Relaxed point defects in TlTm3V4O16 (P-4m2)

Each is one defect in a periodic cell, named by the atoms that it adds and removes. Nearby atoms may have rearranged, and its site needn't be the most stable one. Unless it was free, the lattice is the bulk crystal's, which may come from another functional.

O in place of one Tl atom (O65Tl3Tm12V16, charge +1, atomic moments summing to 1.7 μB), loosely relaxed in r2SCAN:
96
Lattice="7.019 7.019 -6.2566 7.019 -7.019 -6.2566 -7.019 7.019 -6.2566" pbc="T T T"
O 7.038 5.678 -16.732
O 5.708 3.648 -15.181
O 8.321 3.595 -15.16
O 5.618 6.99 -14.704
V 7.009 3.59 -14.069
Tm 3.476 6.999 -14.083
O 3.51 2.197 -13.656
O 10.509 2.18 -13.625
O 3.483 4.809 -13.616
O 3.515 9.194 -13.633
O 6.999 2.261 -12.99
O 7.02 4.858 -12.884
Tl 6.979 0.036 -12.494
V 3.481 3.489 -12.526
V 10.527 3.492 -12.52
Tl 0.024 7.021 -12.503
V 3.501 10.503 -12.526
O 2.3 0.014 -12.086
O 4.865 -0.022 -12.084
O 9.102 -0.009 -12.134
O 4.865 7.013 -12.12
O 11.65 -0.122 -12.038
O 2.256 7.009 -11.991
O 2.14 3.493 -11.446
O 4.791 3.488 -11.421
O 9.217 3.526 -11.414
O 2.202 10.472 -11.398
V 3.524 -0.009 -10.961
Tm -0.01 10.54 -11.024
V 10.38 -0.034 -10.943
Tm 7.003 3.467 -10.912
Tm -0.013 3.612 -10.854
V 3.606 7.007 -10.933
O -0.016 5.761 -10.554
O 7.056 -1.431 -10.353
O 7.042 1.296 -10.438
O -0.017 1.443 -10.377
O 6.865 5.629 -10.257
O -0.024 8.465 -10.341
O 3.463 -1.338 -9.855
O 10.459 1.3 -9.866
O 10.376 -1.338 -9.829
O 3.474 1.308 -9.846
O 3.672 5.709 -9.815
O 3.677 8.312 -9.826
V -0.021 0.048 -9.425
V 7.007 -0.046 -9.363
Tm 3.525 3.473 -9.391
Tm 10.492 3.498 -9.388
V 0.021 7.067 -9.399
Tm -3.469 10.516 -9.404
Tm 3.448 10.538 -9.411
O 5.694 -3.536 -8.967
O 8.318 -3.611 -8.924
O 5.686 3.416 -8.939
O 8.327 3.475 -8.948
O -1.314 3.56 -8.929
O 1.302 3.586 -8.929
O 5.622 -0.046 -8.389
O 1.413 7.013 -8.432
O 1.294 0.013 -8.328
O -1.288 6.999 -8.301
O 8.313 -0.031 -8.223
O 5.853 7.51 -8.016
V 6.986 -3.575 -7.914
Tm 3.488 -0.019 -7.861
V 7.007 3.441 -7.829
V -0.005 3.539 -7.826
Tm -3.431 6.996 -7.788
Tm 3.456 6.99 -7.787
O 3.529 -2.222 -7.374
O 3.483 2.176 -7.361
O -3.525 4.79 -7.376
O 3.49 4.796 -7.37
O 6.559 -6.333 -6.805
O 7.011 -2.353 -6.765
O 6.979 4.726 -6.774
O 6.929 -5.031 -6.681
O -0.002 2.21 -6.733
O 7.024 2.152 -6.651
O 0.001 4.816 -6.687
Tl 0.026 0.011 -6.304
V 3.497 3.487 -6.262
O 4.839 -0.018 -5.868
O 2.214 -0.038 -5.787
O 4.849 -3.564 -5.187
O -2.199 3.498 -5.177
O 4.804 3.502 -5.15
O 2.191 3.48 -5.148
Tm -0.001 3.5 -4.765
V 3.562 -0.02 -4.703
O 0.03 1.311 -4.218
O 3.614 -1.336 -3.618
O 3.605 1.304 -3.629
V 0.099 0.013 -3.125
O 1.518 0.006 -2.3

O in place of one Tl atom (O65Tl3Tm12V16, charge -1), loosely relaxed in r2SCAN:
96
Lattice="7.019 7.019 -6.2566 7.019 -7.019 -6.2566 -7.019 7.019 -6.2566" pbc="T T T"
O 7.023 5.646 -16.648
V 6.992 7.03 -15.707
O 5.689 3.545 -15.146
O 8.328 3.535 -15.136
O 5.619 7.018 -14.639
V 7.005 3.55 -14.061
Tm 3.503 7.007 -14.088
O 3.495 2.195 -13.651
O 10.498 2.204 -13.616
O 3.485 4.812 -13.601
O 3.486 9.203 -13.615
O 7.008 2.237 -12.954
O 7 4.827 -12.892
Tl 6.995 0.022 -12.5
V 3.472 3.488 -12.52
V 10.508 3.516 -12.514
Tl 0.024 7.009 -12.492
V 3.489 10.521 -12.526
O 9.105 -0.013 -12.153
O 2.329 0.02 -12.12
O 4.879 -0.016 -12.084
O 4.85 7.033 -12.091
O 11.625 -0.046 -11.992
O 2.245 7 -11.983
O 2.14 3.5 -11.439
O 4.782 3.476 -11.415
O 9.191 3.547 -11.418
O 2.199 10.501 -11.39
V 3.53 0 -10.978
Tm -0.009 10.603 -10.996
V 10.365 -0.024 -10.929
Tm -0.039 3.496 -10.882
Tm 6.988 3.482 -10.908
V 3.592 7.015 -10.917
O -0.01 5.711 -10.515
O 7.066 -1.412 -10.382
O 7.043 1.313 -10.418
O 0.013 1.431 -10.358
O -0.001 8.444 -10.364
O 6.794 5.646 -10.319
O 3.466 -1.332 -9.869
O 3.475 1.317 -9.856
O 10.399 -1.345 -9.816
O 10.415 1.308 -9.831
O 3.676 5.711 -9.806
O 3.653 8.332 -9.823
V 7.009 -0.042 -9.363
Tm 3.515 3.483 -9.388
Tm 10.486 3.491 -9.391
V 0.049 7.046 -9.409
Tm -3.486 10.518 -9.392
Tm 3.461 10.547 -9.401
O 5.691 -3.494 -9
O 8.318 3.496 -8.953
O 8.322 -3.604 -8.906
O 5.672 3.408 -8.931
O -1.33 3.556 -8.908
O 1.302 3.591 -8.92
O 5.617 -0.05 -8.399
O 1.446 7.008 -8.446
O 1.312 -0.008 -8.309
O -1.264 7.011 -8.297
O 8.317 -0.042 -8.232
O 5.867 7.404 -8.054
V 6.971 -3.528 -7.903
Tm 3.463 -0.01 -7.87
V 7.003 3.427 -7.823
V -0.009 3.536 -7.827
Tm -3.42 7.004 -7.807
Tm 3.511 7.014 -7.747
O 3.532 -2.204 -7.375
O 3.473 2.185 -7.36
O -3.519 4.801 -7.386
O 3.501 4.803 -7.359
O 6.97 4.715 -6.786
O 6.736 -4.909 -6.74
O 6.992 -2.299 -6.744
O 7.035 2.14 -6.653
O 0.006 2.225 -6.713
O -0.001 4.814 -6.685
Tl 0.012 0.008 -6.365
V 3.5 3.493 -6.256
O 4.837 0.013 -5.884
O 2.215 -0.058 -5.771
O 4.8 -3.536 -5.154
O -2.201 3.506 -5.191
O 2.193 3.495 -5.143
O 4.805 3.496 -5.145
V 3.572 -0.019 -4.707
Tm -0.005 3.493 -4.741
O 0.059 1.319 -4.216
O 3.697 -1.346 -3.646
O 3.619 1.307 -3.627
V 0.11 -0.005 -3.142
O 1.593 -0.147 -2.44
O -0.262 0.711 -0.684

O in place of one Tl atom (O65Tl3Tm12V16, charge -3), loosely relaxed in r2SCAN:
96
Lattice="7.019 7.019 -6.2566 7.019 -7.019 -6.2566 -7.019 7.019 -6.2566" pbc="T T T"
O 7.006 5.611 -16.563
Tm 3.511 3.518 -15.633
V 7 7.018 -15.645
Tm 3.511 10.521 -15.633
O 8.351 3.477 -15.153
O 5.7 3.48 -15.145
O 5.647 7.018 -14.539
V 7.028 3.491 -14.075
Tm 3.515 7.022 -14.092
O 3.52 2.211 -13.615
O 10.5 2.203 -13.616
O 3.516 4.827 -13.593
O 3.512 9.217 -13.595
O 7.024 4.793 -12.96
O 7.029 2.202 -12.929
Tl 6.984 -0.003 -12.485
V 3.516 3.511 -12.5
Tl 7.008 7.012 -12.515
O 2.283 0.004 -12.08
O 9.129 -0.001 -12.063
O 2.184 7.02 -12.1
O 4.843 0.001 -12.038
O 11.681 -0.002 -12.044
O 4.782 7.028 -12.036
O 2.216 3.525 -11.391
O 4.831 3.503 -11.4
O 9.225 3.522 -11.403
O 2.214 10.526 -11.398
Tm 0.011 3.461 -10.959
Tm 0.009 10.582 -10.969
V 3.493 0.003 -10.942
V 10.458 0 -10.932
Tm 7.026 3.52 -10.911
V 3.459 7.025 -10.938
O 7 5.653 -10.483
O 6.998 -1.361 -10.409
O 7 1.361 -10.41
O -0.021 5.653 -10.397
O -0.021 8.386 -10.402
O -0.012 1.408 -10.303
O 3.394 5.692 -9.876
O 3.392 8.357 -9.877
O 3.467 -1.328 -9.834
O 10.51 -1.329 -9.825
O 3.467 1.334 -9.835
O 10.511 1.33 -9.826
Tm 3.528 -3.499 -9.373
V 6.997 0.001 -9.372
Tm 3.527 3.506 -9.373
V -0.023 7.02 -9.375
O 5.695 -3.519 -8.894
O 8.359 -3.48 -8.921
O -1.319 3.53 -8.878
O 1.33 3.535 -8.887
O 5.694 3.514 -8.903
O 8.357 3.493 -8.928
O 5.368 6.946 -8.667
O 8.363 0.002 -8.351
O 1.335 -0.001 -8.284
O 5.635 0.003 -8.343
O -1.343 7.021 -8.28
O 1.329 7.019 -8.335
V 7.039 -3.447 -7.796
Tm 3.464 0.001 -7.827
V 0.008 3.514 -7.808
V 7.036 3.454 -7.804
Tm -3.478 7.021 -7.766
Tm 3.426 7.017 -7.756
O 6.519 7.066 -7.735
O -3.493 4.813 -7.36
O 3.465 4.812 -7.357
O 3.527 -2.199 -7.345
O 3.526 2.199 -7.346
O 7.093 -4.67 -6.689
O 7.015 -2.132 -6.657
O 7.021 2.142 -6.661
O 0.005 2.215 -6.686
O 7.072 4.686 -6.705
O 0.009 4.81 -6.669
V 3.52 -3.514 -6.247
Tl 6.99 0.005 -6.24
V -3.501 3.514 -6.244
V 3.512 3.511 -6.246
O 4.787 0.004 -5.852
O 2.212 0.001 -5.772
O 4.824 3.541 -5.151
O 4.828 -3.542 -5.148
O -2.188 3.516 -5.139
O 2.202 3.491 -5.141
V 3.536 0 -4.658
Tm 0.006 3.5 -4.645
O -0.017 1.371 -4.188
O 3.718 -1.356 -3.64
O 3.709 1.354 -3.634
V 0.132 -0.005 -3.151
O 1.727 -0.02 -2.603

O in place of one Tl atom (O65Tl3Tm12V16, charge -2, atomic moments summing to 0.9 μB), loosely relaxed in r2SCAN:
96
Lattice="7.019 7.019 -6.2566 7.019 -7.019 -6.2566 -7.019 7.019 -6.2566" pbc="T T T"
O 7.002 5.612 -16.612
V 6.99 7.016 -15.69
Tm 3.511 3.515 -15.639
Tm 3.511 10.526 -15.638
O 8.344 3.483 -15.155
O 5.7 3.5 -15.145
O 5.633 7.017 -14.59
V 7.024 3.508 -14.074
Tm 3.509 7.022 -14.083
O 3.504 2.213 -13.628
O 10.498 2.203 -13.612
O 3.515 4.832 -13.593
O 3.512 9.213 -13.595
O 7.025 2.21 -12.943
O 7.025 4.802 -12.931
Tl 7.023 7.008 -12.593
Tl 6.961 -0.004 -12.488
V 3.509 3.512 -12.506
Tl -0.012 7.024 -12.499
O 2.293 0.005 -12.1
O 9.079 0.002 -12.088
O 4.848 0.001 -12.048
O 11.619 0 -12.038
O 2.22 7.026 -12.029
O 4.834 7.023 -12.048
O 2.209 3.537 -11.391
O 4.826 3.498 -11.41
O 9.22 3.537 -11.408
O 2.21 10.507 -11.394
V 3.493 0.003 -10.953
Tm 0.004 3.458 -10.972
Tm 0.003 10.575 -10.979
V 10.398 0.001 -10.928
Tm 7.022 3.51 -10.925
V 3.535 7.022 -10.922
O 7.005 -1.354 -10.414
O -0.019 1.398 -10.359
O 7.003 1.367 -10.406
O -0.038 5.642 -10.409
O 6.973 5.681 -10.417
O -0.039 8.386 -10.419
O 3.46 -1.324 -9.844
O 10.465 -1.323 -9.823
O 3.461 1.329 -9.844
O 10.466 1.326 -9.823
O 3.536 5.707 -9.827
O 3.546 8.333 -9.821
Tm 3.519 -3.492 -9.378
V 6.993 0.005 -9.37
Tm 3.518 3.497 -9.377
V -0.035 7.016 -9.401
O 5.696 -3.484 -8.923
O 8.349 -3.465 -8.941
O -1.319 3.5 -8.879
O 1.323 3.516 -8.89
O 5.696 3.511 -8.928
O 8.347 3.487 -8.947
O 5.621 0.002 -8.366
O 5.531 6.931 -8.351
O 1.328 7.019 -8.381
O 1.324 -0.001 -8.319
O 8.345 0.003 -8.316
O -1.333 7.018 -8.278
V 7.03 -3.419 -7.822
Tm 3.458 0.002 -7.835
V 7.029 3.435 -7.827
V 0.005 3.488 -7.807
Tm -3.445 7.022 -7.766
Tm 3.354 7.022 -7.729
O 6.581 7.046 -7.487
O 3.525 -2.197 -7.356
O 3.528 2.201 -7.358
O -3.509 4.812 -7.371
O 3.461 4.819 -7.354
O 7.056 -4.688 -6.756
O 7.059 4.701 -6.759
O 7.019 -2.126 -6.664
O 7.017 2.138 -6.672
O 0.005 2.199 -6.653
O 0.006 4.795 -6.688
V 3.514 -3.505 -6.25
V -3.507 3.513 -6.25
V 3.508 3.508 -6.251
O 4.788 0.004 -5.862
O 2.193 0.002 -5.773
O 4.824 -3.546 -5.151
O -2.192 3.521 -5.151
O 4.822 3.55 -5.156
O 2.199 3.477 -5.146
V 3.539 0.001 -4.673
Tm 0.003 3.52 -4.66
O -0.053 1.362 -4.095
O 3.723 -1.351 -3.651
O 3.712 1.35 -3.643
V 0.159 -0.003 -3.125
O 1.747 -0.024 -2.619

Tm in place of one O atom (O63Tl4Tm13V16, charge +1), loosely relaxed in r2SCAN:
96
Lattice="7.019 7.019 -6.2566 7.019 -7.019 -6.2566 -7.019 7.019 -6.2566" pbc="T T T"
O 6.932 5.734 -16.561
Tm 3.487 10.477 -15.596
O 5.649 3.568 -15.153
O 8.318 3.575 -15.122
O 5.642 7.13 -14.534
V 6.97 3.579 -14.064
Tm 3.474 6.973 -14.086
O 3.436 4.753 -13.688
O 10.439 2.173 -13.649
O 3.513 9.156 -13.564
O 3.344 1.962 -13.291
O 6.888 2.273 -12.948
O 6.961 4.875 -12.938
Tl 7.066 0.053 -12.556
V 3.848 3.493 -12.617
V 10.427 3.451 -12.506
V 3.528 10.478 -12.485
O 5.009 -0.227 -12.149
O 9.108 -0.059 -12.092
O 11.603 0.05 -12.082
O 4.81 6.907 -12.062
O 2.218 6.971 -12.088
O 2.507 -0.405 -11.92
Tm 1.798 1.588 -11.662
O 9.12 3.462 -11.437
O 2.248 10.529 -11.338
O 4.803 3.644 -11.201
V 3.504 6.969 -10.955
V 3.851 -0.23 -10.882
V 10.381 0.004 -10.931
Tm 6.991 3.521 -10.892
Tm -0.327 3.794 -10.935
Tm 0.039 10.609 -10.906
O 7.038 1.341 -10.48
O 0.028 5.829 -10.508
O 6.896 -1.379 -10.367
O 7.099 5.654 -10.428
O 0.092 1.511 -10.316
O -0.001 8.514 -10.349
O 3.45 1.317 -10.145
O 10.511 -1.33 -9.864
O 3.507 8.309 -9.898
O 10.426 1.299 -9.809
O 3.425 5.682 -9.822
O 3.753 -1.4 -9.664
V 6.978 0.022 -9.393
V 0.007 7.138 -9.382
V -0.018 0.074 -9.309
Tm 3.625 3.555 -9.297
Tm 3.504 10.447 -9.349
O 1.35 3.576 -9.201
O 8.324 -3.331 -8.973
O 8.359 3.448 -8.929
O -1.296 3.643 -8.89
O 5.713 -3.661 -8.841
O 5.741 3.434 -8.827
O 5.64 7.029 -8.494
O 5.593 0.192 -8.407
O -1.361 7.068 -8.375
O 1.389 -0.019 -8.333
O 8.33 -0.022 -8.338
O 1.358 7.11 -8.34
V 0.13 3.555 -7.929
Tm -3.467 6.869 -7.867
Tm 3.488 7.007 -7.85
V 7.041 -3.293 -7.85
V 7.088 3.389 -7.784
Tm 3.508 -0.04 -7.729
O 3.491 2.192 -7.425
O -3.515 4.728 -7.389
O 3.481 -2.221 -7.274
O 3.545 4.806 -7.345
O 6.713 -1.984 -6.758
O 0.116 2.243 -6.844
O 0.174 4.815 -6.773
O 7.095 4.648 -6.672
O 7.116 2.139 -6.594
O 7.322 -4.384 -6.536
Tl 6.8 6.913 -6.376
Tl -0.007 0.044 -6.251
Tl 7.03 0.073 -6.271
V 3.542 3.473 -6.271
O 2.21 0.024 -5.785
O 4.794 0.051 -5.792
O -2.155 3.506 -5.161
O 2.232 3.476 -5.171
O 4.847 3.475 -5.17
O 4.685 -3.617 -5.082
Tm 0.03 3.53 -4.755
V 3.506 0.017 -4.657
O 0.014 1.379 -4.321
O 3.546 -1.348 -3.617
O 3.534 1.312 -3.536
V 0.036 0.04 -3.211
Tm 3.49 3.537 -3.225
O 1.404 0.094 -2.195

Tm in place of one O atom (O63Tl4Tm13V16, charge +3), loosely relaxed in r2SCAN:
96
Lattice="7.019 7.019 -6.2566 7.019 -7.019 -6.2566 -7.019 7.019 -6.2566" pbc="T T T"
O 6.841 5.641 -16.529
V 6.955 7.019 -15.551
Tm 3.545 10.455 -15.537
O 8.276 3.493 -15.135
O 5.443 3.5 -14.802
O 5.661 7.079 -14.418
V 7.004 3.563 -14.019
Tm 3.47 6.939 -14.043
O 10.495 2.158 -13.682
O 3.553 4.589 -13.563
O 3.559 9.136 -13.558
O 3.397 1.998 -13.154
V 4.479 3.304 -12.983
O 6.958 4.889 -12.987
O 6.484 2.36 -12.828
O 0.542 2.792 -12.687
V 10.387 3.433 -12.551
Tl 7.059 0.042 -12.524
O 5.014 -0.268 -12.188
O 9.093 -0.11 -12.075
O 11.574 0.041 -12.061
O 2.169 6.916 -12.11
O 4.766 6.866 -12.016
O 2.489 -0.283 -11.86
O 8.956 3.365 -11.68
Tm 1.802 1.706 -11.36
O 4.647 3.609 -11.314
O 2.309 10.521 -11.329
Tm -0.421 3.887 -10.994
Tm 0.121 10.619 -11.012
V 3.891 -0.212 -10.888
V 10.37 -0.01 -10.901
Tm 6.968 3.54 -10.851
V 3.439 6.93 -10.943
O 7.042 1.34 -10.471
O 7.038 5.687 -10.473
O 0.045 5.868 -10.455
O 6.865 -1.377 -10.394
O -0.119 8.562 -10.372
O -0.061 1.419 -10.312
O 3.581 1.323 -10.077
O 3.438 8.288 -9.917
O 10.539 -1.321 -9.785
O 10.41 1.294 -9.795
O 3.354 5.662 -9.783
O 3.798 -1.41 -9.703
O 1.422 3.404 -9.478
V 6.981 0.012 -9.386
V -0.064 7.207 -9.364
Tm 3.57 10.427 -9.352
Tm 3.681 3.579 -9.242
O 8.331 -3.233 -8.994
O 8.397 3.475 -9.001
O 5.796 3.496 -8.875
O -1.226 3.642 -8.901
O 5.765 -3.755 -8.741
O 5.596 7.046 -8.499
O 8.339 -0.059 -8.35
O 1.417 -0.015 -8.442
O 5.621 0.203 -8.364
O -1.449 7.121 -8.396
O 1.261 7.307 -8.267
V 0.256 3.514 -8.046
Tm -3.548 6.856 -7.85
V 7.087 -3.26 -7.82
V 7.154 3.442 -7.821
Tm 3.435 7.003 -7.838
Tm 3.511 -0.055 -7.741
O 3.544 2.195 -7.413
O -3.481 4.718 -7.358
O 3.454 -2.248 -7.334
O 3.598 4.797 -7.336
O 0.2 2.26 -6.909
O 0.334 4.801 -6.944
O 6.616 -1.949 -6.791
O 7.199 4.707 -6.725
O 7.167 2.186 -6.642
Tl 6.805 7.028 -6.372
Tl 6.988 0.114 -6.259
V 3.609 3.469 -6.262
Tl -0.043 0.1 -6.228
V -3.428 3.437 -6.212
O 2.175 0.008 -5.821
O 4.757 0.032 -5.76
O 2.264 3.49 -5.207
O -2.099 3.478 -5.137
O 4.88 3.485 -5.11
O 4.583 -3.587 -5.048
Tm 0.078 3.55 -4.808
V 3.446 0.005 -4.65
O 0.001 1.417 -4.33
O 3.478 -1.359 -3.602
O 3.454 1.308 -3.527
Tm 3.421 3.546 -3.287
V -0.019 0.062 -3.222
O 1.349 0.095 -2.208

Tm in place of one O atom (O63Tl4Tm13V16, charge +5), loosely relaxed in r2SCAN:
96
Lattice="7.019 7.019 -6.2566 7.019 -7.019 -6.2566 -7.019 7.019 -6.2566" pbc="T T T"
O 7.372 5.786 -16.911
V 7.008 7.028 -15.677
O 5.733 3.634 -15.168
O 8.331 3.578 -15.164
O 5.594 6.782 -14.82
Tm 3.477 6.988 -14.122
V 7.034 3.584 -14.048
O 3.547 2.28 -13.72
O 3.605 9.169 -13.684
O 10.592 2.179 -13.62
O 3.478 4.857 -13.578
O 7.006 2.233 -12.981
O 7.037 4.831 -12.824
Tl 13.582 0.284 -12.507
V 3.497 3.519 -12.515
V 10.513 3.501 -12.522
Tl 0.067 7.061 -12.5
V 3.631 10.389 -12.527
O 3.891 0.13 -12.152
O 11.602 -0.218 -12.116
O 4.891 7.043 -12.133
O 2.27 7.083 -12.11
O 9.037 0.196 -11.965
O 2.191 3.489 -11.4
O 4.804 3.503 -11.397
O 9.204 3.464 -11.408
O 2.253 10.619 -11.439
V 3.586 7.05 -10.999
V 10.359 0.005 -10.915
Tm 6.985 3.457 -10.938
Tm -0.003 3.576 -10.908
Tm -0.096 10.518 -10.908
O 6.232 0.889 -10.764
V 4.383 0.181 -10.509
O 0.029 5.727 -10.505
O -0.091 1.41 -10.396
O -0.015 8.411 -10.396
O 7.244 -1.579 -10.279
O 3.432 -1.241 -10.068
O 7.281 5.508 -10.087
O 10.568 1.319 -9.874
O 3.577 5.746 -9.898
O 3.568 8.363 -9.906
O 10.243 -1.279 -9.809
O 3.485 1.355 -9.77
Tm 10.54 -3.443 -9.396
V 6.946 -0.191 -9.447
Tm 10.518 3.515 -9.448
Tm 3.477 3.601 -9.371
V 0.052 7.033 -9.422
Tm 3.539 -3.52 -9.333
O 5.739 -3.551 -8.934
O 8.363 -3.629 -8.88
O 8.324 3.214 -8.917
O 5.715 3.441 -8.907
O 1.273 3.542 -8.888
O -1.344 3.581 -8.861
O 5.39 -0.299 -8.714
O 8.2 0.21 -8.373
O 1.427 7.016 -8.428
O 5.732 7.009 -8.368
O 1.248 0.065 -8.27
O -1.259 6.958 -8.254
Tm -3.371 7.227 -8.09
Tm 3.524 7.01 -7.917
V 7.038 -3.459 -7.832
V 7.035 3.436 -7.821
V -0.024 3.518 -7.779
Tm 3.371 -0.01 -7.739
O 3.459 -2.222 -7.407
O 3.407 4.83 -7.408
O 3.553 2.2 -7.328
O -3.551 4.814 -7.233
O 7.054 -2.094 -6.799
O -0.02 2.174 -6.684
O 7.229 4.789 -6.725
O 7.009 -4.693 -6.606
O 6.912 2.189 -6.633
O -0.026 4.801 -6.602
Tl 0.027 6.983 -6.457
V 3.507 3.542 -6.267
Tl 0.024 -0.013 -6.194
O 4.847 -0.055 -5.938
O 2.224 -0.032 -5.805
Tm -4.921 5.724 -5.728
O 4.799 -3.455 -5.15
O -2.123 3.417 -5.151
O 2.217 3.472 -5.149
O 4.815 3.679 -5.15
V 3.584 -0.002 -4.773
Tm 0.079 3.309 -4.645
O 0.289 1.133 -4.05
O 3.631 1.362 -3.732
O 3.523 -1.252 -3.595
V 0.237 -0.126 -2.893
O 1.447 -0.073 -1.484

Tm in place of one O atom (O63Tl4Tm13V16, charge +2, atomic moments summing to 0.9 μB), loosely relaxed in r2SCAN:
96
Lattice="7.019 7.019 -6.2566 7.019 -7.019 -6.2566 -7.019 7.019 -6.2566" pbc="T T T"
O 6.906 5.702 -16.542
Tm 3.508 10.452 -15.545
O 8.286 3.516 -15.122
O 5.521 3.509 -14.928
O 5.647 7.182 -14.55
Tm 3.48 6.922 -14.079
V 6.99 3.582 -14.024
O 10.434 2.149 -13.671
O 3.57 4.656 -13.661
O 3.506 9.137 -13.56
O 3.413 1.996 -13.32
V 4.526 3.408 -12.972
O 6.507 2.343 -12.854
O 6.843 4.892 -12.946
O 0.46 2.796 -12.724
Tl 7.067 0.078 -12.532
V 10.375 3.424 -12.529
Tl 0.007 7.121 -12.512
V 3.544 10.457 -12.473
O 5.02 -0.245 -12.125
O 9.106 -0.112 -12.094
O 11.603 0.048 -12.068
O 2.214 6.884 -12.09
O 4.808 6.899 -12.072
O 2.511 -0.307 -11.927
Tm 1.954 1.743 -11.658
O 8.968 3.418 -11.606
O 2.259 10.529 -11.331
O 4.605 3.496 -11.238
V 3.504 6.927 -10.957
Tm 0.067 10.626 -10.958
V 3.854 -0.233 -10.866
V 10.38 -0.015 -10.92
Tm -0.409 3.816 -10.939
Tm 6.929 3.528 -10.826
O 7.092 1.343 -10.473
O 0.035 5.837 -10.488
O 6.863 -1.378 -10.355
O 7.034 5.67 -10.449
O -0.058 8.536 -10.366
O 0.165 1.485 -10.347
O 3.466 1.292 -10.072
O 3.473 8.281 -9.926
O 10.52 -1.341 -9.836
O 10.381 1.287 -9.812
O 3.453 5.657 -9.795
O 3.735 -1.43 -9.683
V 6.979 0.022 -9.381
V -0.016 7.165 -9.379
Tm 3.524 10.415 -9.353
V -0.008 0.073 -9.322
O 1.389 3.56 -9.32
Tm 3.646 3.548 -9.223
O 8.3 -3.237 -8.979
O 8.372 3.502 -8.955
O -1.268 3.613 -8.88
O 5.716 -3.742 -8.779
O 5.767 3.465 -8.844
O 5.633 7.071 -8.489
O 5.582 0.231 -8.426
O -1.379 7.087 -8.374
O 1.375 -0.054 -8.312
O 8.32 -0.055 -8.308
O 1.325 7.213 -8.312
V 0.196 3.556 -7.979
Tm -3.487 6.887 -7.865
V 7.028 -3.238 -7.845
V 7.12 3.442 -7.789
Tm 3.482 6.989 -7.846
Tm 3.504 -0.059 -7.732
O 3.51 2.184 -7.383
O -3.494 4.72 -7.357
O 3.466 -2.254 -7.303
O 3.579 4.793 -7.314
O 0.187 2.267 -6.872
O 6.575 -1.937 -6.803
O 0.222 4.82 -6.836
O 7.107 4.705 -6.686
O 7.146 2.179 -6.618
Tl 6.83 7.03 -6.361
Tl -0.009 0.094 -6.254
V 3.574 3.466 -6.234
O 2.2 -0.03 -5.791
O 4.785 0.037 -5.79
O 2.234 3.481 -5.174
O 4.599 -3.641 -5.055
O -2.142 3.469 -5.141
O 4.857 3.468 -5.104
Tm 0.038 3.551 -4.785
V 3.494 -0.019 -4.658
O 0.026 1.401 -4.334
O 3.55 -1.378 -3.606
O 3.5 1.292 -3.557
V 0.014 0.055 -3.22
Tm 3.409 3.511 -3.225
O 1.389 0.083 -2.217

Tm in place of one O atom (O63Tl4Tm13V16, charge +4, atomic moments summing to 0.9 μB), loosely relaxed in r2SCAN:
96
Lattice="7.019 7.019 -6.2566 7.019 -7.019 -6.2566 -7.019 7.019 -6.2566" pbc="T T T"
O 6.868 5.624 -16.568
V 7.005 7.026 -15.622
Tm 3.538 10.473 -15.519
O 8.273 3.486 -15.121
O 5.483 3.505 -14.817
O 5.714 7.134 -14.486
Tm 3.501 6.964 -14.064
V 7.017 3.574 -13.99
O 10.5 2.178 -13.694
O 3.604 4.638 -13.578
O 3.552 9.152 -13.564
O 3.411 2.062 -13.226
V 4.508 3.344 -12.989
O 6.905 4.905 -12.955
O 6.459 2.371 -12.809
O 0.419 2.575 -12.763
V 10.352 3.454 -12.57
Tl 7.05 0.032 -12.502
O 4.962 -0.258 -12.165
O 9.128 -0.063 -12.054
O 11.648 0.099 -12.08
O 2.167 6.911 -12.116
O 4.771 6.888 -12.033
O 2.377 -0.121 -11.879
O 8.898 3.374 -11.738
Tm 1.956 1.921 -11.369
O 4.564 3.584 -11.297
O 2.303 10.523 -11.326
Tm -0.467 3.803 -11.015
V 3.439 6.938 -10.952
Tm 0.119 10.562 -10.981
V 3.808 -0.206 -10.905
V 10.423 0.011 -10.909
Tm 6.952 3.539 -10.83
O 0.041 1.367 -10.503
O 6.91 -1.373 -10.442
O 7.009 1.342 -10.448
O 7.034 5.69 -10.388
O 0.013 5.783 -10.415
O -0.11 8.485 -10.399
O 3.626 1.306 -10.039
O 3.429 8.292 -9.926
O 10.581 -1.312 -9.815
O 10.44 1.305 -9.801
O 3.363 5.682 -9.773
O 3.741 -1.41 -9.738
O 1.445 3.374 -9.503
V 7.001 -0.009 -9.387
V -0.08 7.148 -9.356
Tm 3.564 10.433 -9.365
Tm 3.699 3.624 -9.182
O 8.348 -3.275 -8.971
O 8.392 3.475 -8.997
O -1.216 3.557 -8.911
O 5.76 -3.702 -8.81
O 5.804 3.5 -8.849
O 1.435 -0.003 -8.489
O 8.376 -0.065 -8.383
O -1.467 7.11 -8.387
O 5.581 7.084 -8.439
O 5.661 0.113 -8.314
O 1.235 7.285 -8.241
V 0.269 3.502 -8.053
Tm -3.571 6.882 -7.854
V 7.083 -3.338 -7.832
Tm 3.526 -0.041 -7.753
V 7.165 3.453 -7.804
Tm 3.414 7.027 -7.838
O 3.447 -2.231 -7.354
O 3.544 2.211 -7.395
O -3.499 4.742 -7.344
O 3.616 4.823 -7.298
O 0.323 4.803 -6.975
O 0.237 2.267 -6.894
O 6.739 -2.038 -6.745
O 7.174 2.181 -6.657
O 7.2 4.722 -6.683
Tl 6.787 6.932 -6.349
Tl -0.051 0.112 -6.229
Tl 6.984 0.079 -6.25
V -3.435 3.447 -6.212
V 3.609 3.478 -6.236
O 2.158 0.007 -5.844
O 4.75 0.001 -5.751
O -2.098 3.478 -5.153
O 2.264 3.508 -5.187
O 4.883 3.465 -5.091
O 4.528 -3.558 -5.043
Tm 0.073 3.542 -4.795
V 3.423 -0.002 -4.66
O 0.012 1.398 -4.297
O 3.413 -1.348 -3.589
O 3.414 1.299 -3.534
Tm 3.435 3.544 -3.273
V -0.03 0.074 -3.163
O 1.283 0.122 -2.048
